Relaxed structures from a DFT study of interstitial O in amorphous In-Zn oxide (In:Zn = 2:1)

They can include metastable forms and reference structures, such as a clean host or a free molecule. Learned potentials proposed many of the starting structures, and made any amorphous part.

A periodic cell (In48O97Zn24, charge -1, net moment 1 μB), relaxed in HSE06:
169
Lattice="13.0828 0 0 0 13.0828 0 0 0 13.0828" pbc="T T T"
Zn 1.982 7.71 0.03
Zn 9.72 3.728 0.18
O 5.003 11.399 0.334
O 6.085 7.961 0.448
O 10.566 1.939 0.461
O 0.346 3.016 0.632
O 0.084 7.879 0.641
O 5.485 1.161 0.667
O 3.062 3.235 0.877
O 11.044 5.013 0.943
O 3.242 8.911 0.906
O 8.18 9.668 0.882
O 8.286 13.013 0.975
O 10.331 7.827 1.118
O 10.737 10.723 1.09
O 0.408 11.1 1.052
O 2.34 0.145 1.161
O 8.138 2.998 1.189
In 6.147 9.963 1.159
O 5.381 5.315 1.292
Zn 4.251 12.888 1.505
Zn 1.761 1.921 1.614
O 8.071 6.255 1.568
In 7.074 1.224 2.05
In 3.357 5.098 2.031
O 1.213 5.368 1.956
In 7.086 4.428 2.174
Zn 10.178 1.606 2.346
In 12.682 4.069 2.29
Zn 1.802 11.756 2.347
Zn 0.36 7.159 2.442
In 5.871 7.175 2.406
In 9.704 9.407 2.423
In 10.056 6.178 2.485
In 12.009 11.519 2.479
O 3.405 10.864 2.831
O 3.906 6.915 3.092
O 6.101 9.204 3.087
O 11.18 3.057 3.169
In 3.102 8.818 3.16
O 5.068 0.093 3.296
O 11.125 0.092 3.325
O 0.93 2.254 3.381
O 6.324 2.76 3.4
O 12.078 6.008 3.438
O 1.095 8.529 3.57
O 8.666 10.853 3.616
O 8.625 1.165 3.685
O 3.664 3.915 3.741
O 6.419 5.738 3.844
O 11.402 9.867 3.801
O 0.494 11.966 3.831
O 9.072 4.845 3.901
O 9.298 7.797 3.866
Zn 4.736 1.698 4.333
In 12.868 0.828 4.489
Zn 0.217 9.96 4.501
In 4.458 11.46 4.465
In 9.506 12.479 4.562
Zn 2.151 3.078 4.715
In 7.341 9.765 4.769
In 8.057 6.411 4.894
In 10.403 3.607 4.974
In 4.896 4.904 5.011
In 7.513 2.352 5.089
Zn 10.519 8.756 5.223
O 3.762 9.346 5.217
In 12.94 6.055 5.342
O 11.437 1.878 5.677
O 6.745 7.969 5.704
O 6.069 11.109 5.707
O 1.15 4.344 5.778
O 3.036 12.049 5.817
O 6.038 1.226 5.92
O 3.575 2.218 5.861
O 6.36 3.964 6.207
O 8.986 9.498 6.225
O 0.852 1.296 6.252
O 11.568 4.707 6.309
O 11.578 7.57 6.303
O 10.921 12.129 6.299
O 9.021 2.81 6.423
O 4.032 6.055 6.424
O 0.465 10.157 6.41
O 8.434 12.786 6.4
O 1.194 6.984 6.555
In 4.786 7.98 6.577
O 8.634 6.073 6.803
In 2.554 10.286 6.838
In 12.883 3.027 6.94
In 2.642 0.591 6.981
In 6.357 12.643 7.067
In 10.19 0.965 7.205
Zn 0.057 8.352 7.296
Zn 12.286 11.257 7.429
In 5.169 2.543 7.472
In 2.26 5.444 7.455
In 7.934 8.158 7.609
In 9.358 11.116 7.603
In 10.731 6.141 7.721
In 7.956 4.277 7.765
O 3.511 8.842 7.923
O 4.539 0.526 8.073
O 11.584 1.982 8.432
O 6.05 7.786 8.414
O 0.932 3.945 8.485
O 3.849 3.884 8.476
O 6.947 2.626 8.63
O 7.827 10.095 8.624
O 2.488 11.538 8.56
O 9.874 4.491 8.782
O 9.463 7.422 8.842
O 10.884 10.188 8.762
O 9.653 12.83 8.888
O 0.677 8.993 8.966
O 6.691 12.058 9.03
O 1.965 1.118 9.053
O 12.327 6.261 9.08
O 12.739 12.231 9.062
Zn 2.344 2.939 9.367
O 2.542 6.321 9.436
O 7.361 5.152 9.704
In 13.041 1.124 9.752
In 3.733 8.154 9.821
In 3.504 12.845 9.847
Zn 10.563 3.056 9.886
In 1.099 10.735 9.942
Zn 12.878 4.63 9.969
Zn 6.689 6.916 10.061
In 0.653 7.367 10.248
Zn 8.224 12.926 10.231
In 4.051 4.928 10.313
In 10.231 8.542 10.304
Zn 9.189 5.45 10.405
In 6.738 10.034 10.377
In 11.085 11.642 10.355
In 7.171 3.152 10.656
O 4.746 9.769 10.735
O 12.27 2.979 10.78
O 4.918 6.708 10.893
O 7.689 8.282 11.071
O 2.687 3.535 11.188
O 4.534 0.738 11.262
O 9.215 3.567 11.326
O 12.047 8.161 11.331
O 2.189 8.606 11.285
O 7.501 1.245 11.384
O 2.445 11.644 11.388
O 5.428 3.826 11.51
O 12.803 10.976 11.471
O 10.142 10.077 11.621
O 7.317 11.545 11.647
O 9.912 12.805 11.598
O 0.162 0.667 11.734
O 0.261 5.663 11.671
O 9.761 6.666 11.74
Zn 6.095 13.02 12.223
In 3.528 10.184 12.392
In 4.269 2.408 12.482
Zn 9.021 1.176 12.635
Zn 12.213 2.027 12.564
In 11.664 6.589 12.733
Zn 0.995 12.327 12.65
In 1.585 4.439 12.768
Zn 4.894 6.518 12.826
In 12.164 9.664 12.913
In 9.041 11.363 12.922
In 8.325 7.676 13.031
O 2.99 6.024 13.069

A periodic cell (In48O97Zn24, charge -2), relaxed in r2SCAN:
169
Lattice="13.0828 0 0 0 13.0828 0 0 0 13.0828" pbc="T T T"
Zn 9.646 3.898 0.059
O 10.52 2.06 0.426
O 6.067 8.014 0.412
O 4.807 11.435 0.416
O 0.031 7.847 0.545
O 0.353 2.957 0.596
O 5.476 1.155 0.696
O 3.064 3.264 0.897
O 3.145 8.884 0.898
O 8.249 9.613 0.925
O 8.445 0.056 1.03
O 11.096 4.974 1.023
In 6.228 10.07 0.954
O 0.414 11.092 1.03
O 2.311 0.179 1.14
O 8.079 3.105 1.112
O 10.356 7.814 1.068
O 10.725 10.735 1.092
O 5.38 5.388 1.278
Zn 1.776 1.938 1.625
Zn 4.209 12.931 1.559
O 8.02 6.375 1.727
O 1.201 5.375 1.871
In 7.101 1.29 2.021
In 3.364 5.145 2.013
In 7.057 4.479 2.207
Zn 10.158 1.57 2.261
In 12.686 4.033 2.277
Zn 1.789 11.779 2.308
Zn 0.323 7.159 2.36
In 5.888 7.282 2.417
In 9.714 9.396 2.44
In 10.079 6.178 2.5
In 12.021 11.519 2.459
O 3.331 10.871 2.879
O 6.098 9.345 3.022
O 3.908 6.948 3.088
In 3.058 8.826 3.122
O 11.193 2.985 3.154
O 5.09 0.061 3.317
O 11.126 0.103 3.29
O 0.937 2.293 3.378
O 6.297 2.766 3.42
O 12.097 6.008 3.424
O 1.044 8.48 3.562
O 8.683 10.874 3.627
O 8.645 1.205 3.704
O 3.629 3.972 3.734
O 11.411 9.869 3.807
O 0.5 11.966 3.83
O 9.051 4.821 3.887
O 6.375 5.771 3.865
O 9.361 7.792 3.899
Zn 4.762 1.612 4.395
In 12.867 0.831 4.464
Zn 0.226 9.961 4.483
In 4.513 11.401 4.462
In 9.524 12.501 4.572
Zn 2.175 3.079 4.712
In 7.339 9.794 4.768
In 10.412 3.591 4.936
In 8.057 6.41 4.877
In 4.881 4.892 5.035
In 7.511 2.344 5.107
Zn 10.539 8.79 5.248
O 3.783 9.323 5.201
In 12.998 6.1 5.301
O 11.467 1.889 5.669
O 6.777 7.971 5.696
O 1.195 4.379 5.77
O 6.064 11.067 5.827
O 3.06 12.051 5.782
O 3.606 2.236 5.86
O 6.065 1.179 5.968
O 0.888 1.31 6.225
O 6.391 3.965 6.221
O 11.602 4.716 6.252
O 11.596 7.589 6.313
O 8.997 9.51 6.258
O 10.951 12.16 6.276
O 9.05 2.817 6.431
O 0.471 10.171 6.39
O 8.43 12.757 6.437
O 4.083 6.057 6.49
O 1.26 7.045 6.509
In 4.834 7.998 6.593
O 8.678 6.083 6.797
In 2.573 10.273 6.792
In 12.923 3.052 6.911
In 2.652 0.566 6.986
In 10.221 1 7.19
In 6.362 12.619 7.23
Zn 0.076 8.364 7.274
Zn 12.304 11.287 7.415
In 5.196 2.538 7.487
In 2.267 5.482 7.479
In 8.033 8.082 7.627
In 9.353 11.148 7.644
In 10.805 6.098 7.707
In 7.989 4.256 7.774
O 3.507 8.829 7.92
O 4.531 0.531 8.088
O 11.626 2.036 8.413
O 6.119 7.902 8.446
O 1.015 3.895 8.473
O 3.913 3.889 8.512
O 2.519 11.528 8.518
O 7.001 2.559 8.629
O 10.995 10.306 8.74
O 9.912 4.474 8.798
O 12.493 6.184 8.94
O 8.32 9.79 8.931
O 9.712 12.915 8.88
O 9.535 7.231 8.981
O 0.657 8.976 8.952
O 12.799 12.275 9.037
O 2.005 1.095 9.086
O 6.751 12.026 9.181
Zn 2.438 2.906 9.361
O 2.542 6.327 9.468
In 0.002 1.175 9.728
O 7.348 5.154 9.677
In 3.707 8.18 9.841
In 3.562 12.791 9.849
Zn 10.582 3.015 9.891
Zn 12.941 4.596 9.931
In 1.105 10.734 9.892
Zn 8.17 0.007 10.082
Zn 6.718 6.95 10.082
In 10.023 8.855 10.108
Zn 9.194 5.586 10.296
In 0.545 7.389 10.27
In 6.761 10.129 10.309
In 4.041 4.961 10.362
In 11.16 11.815 10.422
In 7.153 3.125 10.656
O 4.736 9.81 10.741
O 12.337 2.981 10.783
O 4.949 6.756 10.888
O 7.814 8.246 11.1
O 2.681 3.512 11.198
O 11.751 8.029 11.24
O 4.485 0.731 11.304
O 9.205 3.223 11.261
O 2.128 8.637 11.27
O 7.347 1.163 11.405
O 12.808 10.845 11.439
O 2.386 11.682 11.368
O 5.433 3.848 11.535
O 9.711 12.828 11.522
O 0.224 5.657 11.642
O 10.162 10.192 11.637
O 12.853 0.467 11.675
O 9.52 6.003 12.111
O 7.064 11.249 12.085
Zn 6.011 12.952 12.231
In 3.454 10.205 12.409
Zn 9.001 1.309 12.524
In 4.274 2.415 12.508
Zn 12.158 2.025 12.556
Zn 0.874 12.273 12.594
In 11.563 6.495 12.695
In 1.562 4.441 12.762
Zn 4.889 6.581 12.825
In 12.01 9.571 12.848
O 2.993 6.034 12.984
In 9.015 11.416 12.966
In 8.313 7.606 13.059
Zn 1.931 7.686 13.071

A periodic cell (In48O97Zn24, charge -2), relaxed in HSE06:
169
Lattice="13.0828 0 0 0 13.0828 0 0 0 13.0828" pbc="T T T"
Zn 9.649 3.91 0.052
O 10.534 2.075 0.419
O 6.077 8.005 0.425
O 4.85 11.415 0.432
O 0.369 3.001 0.594
O 0.01 7.867 0.553
O 5.497 1.162 0.698
O 3.082 3.28 0.881
O 3.145 8.916 0.88
O 8.249 9.625 0.914
O 8.446 0.062 0.99
O 11.101 4.997 1.034
In 6.238 10.046 0.981
O 0.393 11.121 1.042
O 8.084 3.139 1.121
O 10.33 7.81 1.08
O 10.719 10.727 1.094
O 2.335 0.19 1.163
O 5.375 5.389 1.29
Zn 1.787 1.957 1.612
Zn 4.234 12.927 1.564
O 8.018 6.366 1.73
O 1.205 5.386 1.902
In 7.15 1.331 1.976
In 3.361 5.162 2.022
In 7.043 4.489 2.209
Zn 10.2 1.585 2.262
In 12.689 4.058 2.268
Zn 1.783 11.791 2.313
Zn 0.317 7.175 2.375
In 5.895 7.272 2.421
In 9.705 9.399 2.438
In 10.076 6.182 2.508
In 12.01 11.512 2.466
O 3.311 10.86 2.907
O 6.131 9.316 3.021
O 3.917 6.976 3.063
In 3.058 8.831 3.126
O 11.221 3.003 3.167
O 11.126 0.097 3.293
O 5.03 0.043 3.351
O 0.948 2.291 3.371
O 6.325 2.752 3.411
O 12.096 6.022 3.438
O 1.054 8.511 3.548
O 8.69 10.858 3.648
O 8.649 1.197 3.689
O 3.642 4.006 3.741
O 11.41 9.868 3.803
O 0.485 11.982 3.83
O 9.082 4.845 3.907
O 6.383 5.767 3.874
O 9.352 7.797 3.892
In 12.875 0.848 4.449
Zn 4.779 1.618 4.388
Zn 0.232 9.979 4.491
In 4.465 11.409 4.493
In 9.519 12.498 4.564
Zn 2.178 3.102 4.7
In 7.324 9.797 4.774
In 10.416 3.587 4.941
In 8.062 6.42 4.876
In 4.899 4.888 5.05
In 7.516 2.317 5.102
Zn 10.525 8.786 5.244
O 3.775 9.327 5.232
In 12.97 6.077 5.316
O 11.471 1.882 5.664
O 6.77 7.975 5.691
O 3.618 2.245 5.848
O 1.179 4.375 5.769
O 6.054 11.08 5.804
O 3.05 12.043 5.847
O 6.073 1.179 5.981
O 0.894 1.322 6.209
O 6.391 3.947 6.217
O 11.594 4.702 6.267
O 11.578 7.576 6.318
O 8.98 9.505 6.266
O 10.936 12.147 6.28
O 9.048 2.803 6.412
O 0.481 10.167 6.404
O 8.428 12.744 6.417
O 4.072 6.058 6.475
O 1.231 7.022 6.505
In 4.829 7.993 6.598
O 8.664 6.082 6.794
In 2.574 10.269 6.841
In 12.925 3.042 6.911
In 2.663 0.611 6.963
In 10.234 0.98 7.176
In 6.355 12.609 7.213
Zn 0.073 8.357 7.27
Zn 12.296 11.279 7.424
In 5.209 2.529 7.489
In 2.259 5.489 7.467
In 8.03 8.076 7.622
In 9.333 11.141 7.641
In 10.8 6.095 7.714
In 7.991 4.257 7.764
O 3.512 8.81 7.937
O 4.517 0.537 8.088
O 11.634 2.012 8.399
O 6.13 7.876 8.423
O 1.015 3.907 8.454
O 3.925 3.86 8.507
O 7.006 2.577 8.62
O 2.527 11.483 8.586
O 10.962 10.299 8.743
O 9.901 4.475 8.787
O 8.306 9.776 8.934
O 9.701 12.907 8.854
O 12.47 6.184 8.96
O 9.532 7.233 8.972
O 0.62 8.977 8.962
O 1.982 1.103 9.063
O 6.757 12.005 9.14
O 12.791 12.255 9.058
Zn 2.423 2.916 9.358
O 2.556 6.303 9.447
In 13.071 1.154 9.732
O 7.35 5.149 9.672
In 3.518 12.82 9.85
Zn 10.583 3.019 9.872
Zn 12.969 4.599 9.937
In 3.684 8.153 9.852
In 1.105 10.708 9.929
Zn 6.701 6.948 10.078
In 9.993 8.844 10.115
Zn 8.164 13.068 10.067
In 4.062 4.938 10.329
Zn 9.183 5.592 10.294
In 0.509 7.397 10.273
In 6.758 10.123 10.305
In 11.145 11.773 10.396
In 7.165 3.119 10.641
O 12.33 2.979 10.756
O 4.757 9.745 10.76
O 4.934 6.727 10.887
O 7.819 8.224 11.11
O 2.686 3.537 11.191
O 2.105 8.62 11.248
O 4.459 0.716 11.319
O 9.203 3.216 11.254
O 11.732 8.032 11.253
O 7.36 1.162 11.379
O 12.791 10.857 11.448
O 2.394 11.659 11.391
O 5.437 3.814 11.505
O 9.737 12.809 11.501
O 10.155 10.18 11.633
O 12.93 0.512 11.69
O 0.227 5.67 11.653
O 7.084 11.263 12.04
O 9.532 5.999 12.113
Zn 6.029 12.964 12.225
In 3.496 10.213 12.405
Zn 9.041 1.301 12.486
Zn 12.185 2.056 12.549
In 4.284 2.413 12.506
Zn 0.886 12.279 12.605
In 11.562 6.507 12.706
In 1.586 4.466 12.761
Zn 4.873 6.592 12.831
In 11.998 9.583 12.846
In 9.014 11.415 12.947
O 2.979 6.059 13.027
In 8.317 7.599 13.068
Zn 1.92 7.721 13.072
